Relaxed surfaces of ZrTa2C (Cmmm)

Miller indices refer to the conventional cell with roughly a = 4.8 Å, b = 8.8 Å, c = 3.1 Å. A slab's termination, or an adsorbate's site, needn't be the most stable one. Unless it was free, the lattice is the bulk crystal's, which may come from another functional.

A (100) slab (4 C, 8 Ta and 4 Zr atoms), relaxed in RPBE:
16
Lattice="3.1066 0 0 0 8.8195 0 0 0 22.296" pbc="T T F"
C 0 0 7.354
Ta 1.553 1.455 7.566
Zr 0 4.41 7.607
Ta 1.553 7.365 7.566
Zr 0 0 9.941
Ta 1.553 2.895 9.935
C 0 4.41 9.949
Ta 1.553 5.925 9.935
C 0 0 12.347
Ta 1.553 1.515 12.361
Zr 0 4.41 12.355
Ta 1.553 7.305 12.361
Zr 0 0 14.689
Ta 1.553 2.955 14.73
Ta 1.553 5.865 14.73
C 0 4.41 14.942

A (100) slab with H added as an adsorbate (8 C, 1 H, 16 Ta and 8 Zr atoms), relaxed in RPBE with the first 16 atoms held:
33
Lattice="6.2132 0 0 0 8.8195 0 0 0 22.296" pbc="T T F"
C 0 0 6.104
C 3.107 0 6.104
Ta 1.553 1.455 6.316
Ta 4.66 1.455 6.316
Ta 1.553 7.365 6.316
Ta 4.66 7.365 6.316
Zr 0 4.41 6.357
Zr 3.107 4.41 6.357
Zr 0 0 8.691
Zr 3.107 0 8.691
Ta 1.553 2.895 8.685
Ta 4.66 2.895 8.685
C 0 4.41 8.699
C 3.107 4.41 8.699
Ta 1.553 5.925 8.685
Ta 4.66 5.925 8.685
C 3.107 0.001 11.097
Ta 1.551 1.519 11.108
Ta 4.662 1.519 11.108
Zr 0 4.418 11.106
Zr 3.107 4.419 11.099
Ta 1.558 7.301 11.121
Ta 4.655 7.301 11.121
C 0 8.814 11.095
Zr 3.107 0.056 13.436
Zr 0 8.804 13.432
Ta 1.561 2.964 13.477
Ta 4.652 2.964 13.477
Ta 1.533 5.879 13.524
Ta 4.68 5.879 13.524
C 0 4.389 13.703
C 3.107 4.433 13.664
H 0 6.916 14.429

A (100) slab with H added as an adsorbate (8 C, 1 H, 16 Ta and 8 Zr atoms), relaxed in RPBE with the first 16 atoms held:
33
Lattice="6.2132 0 0 0 8.8195 0 0 0 22.296" pbc="T T F"
C 0 0 6.104
C 3.107 0 6.104
Ta 1.553 1.455 6.316
Ta 4.66 1.455 6.316
Ta 1.553 7.365 6.316
Ta 4.66 7.365 6.316
Zr 0 4.41 6.357
Zr 3.107 4.41 6.357
Zr 0 0 8.691
Zr 3.107 0 8.691
Ta 1.553 2.895 8.685
Ta 4.66 2.895 8.685
C 0 4.41 8.699
C 3.107 4.41 8.699
Ta 1.553 5.925 8.685
Ta 4.66 5.925 8.685
C 3.109 0 11.102
C 6.211 0 11.102
Ta 1.553 1.505 11.104
Ta 4.66 1.531 11.115
Zr 0.002 4.413 11.108
Zr 3.104 4.413 11.108
Ta 1.553 7.294 11.123
Ta 4.66 7.314 11.107
Zr 0.028 8.809 13.447
Zr 3.079 8.809 13.447
Ta 1.553 2.972 13.469
Ta 4.66 2.967 13.478
Ta 4.66 5.873 13.455
Ta 1.553 5.923 13.561
C 0.011 4.431 13.69
C 3.095 4.431 13.69
H 1.553 7.678 14.551

A (100) slab (8 C, 16 Ta and 8 Zr atoms), relaxed in RPBE with the first 16 atoms held:
32
Lattice="6.2132 0 0 0 8.8195 0 0 0 22.296" pbc="T T F"
C 0 0 6.104
C 3.107 0 6.104
Ta 1.553 1.455 6.316
Ta 4.66 1.455 6.316
Ta 1.553 7.365 6.316
Ta 4.66 7.365 6.316
Zr 0 4.41 6.357
Zr 3.107 4.41 6.357
Zr 0 0 8.691
Zr 3.107 0 8.691
Ta 1.553 2.895 8.685
Ta 4.66 2.895 8.685
C 0 4.41 8.699
C 3.107 4.41 8.699
Ta 1.553 5.925 8.685
Ta 4.66 5.925 8.685
C 0 0 11.098
C 3.107 0 11.098
Ta 1.554 1.516 11.112
Ta 4.66 1.516 11.112
Zr 0 4.409 11.105
Zr 3.107 4.411 11.104
Ta 1.553 7.304 11.112
Ta 4.66 7.304 11.112
Zr 0 -0.001 13.441
Zr 3.107 0 13.441
Ta 1.554 2.954 13.482
Ta 4.66 2.954 13.482
Ta 1.554 5.866 13.481
Ta 4.66 5.866 13.481
C 0 4.41 13.694
C 3.107 4.409 13.692
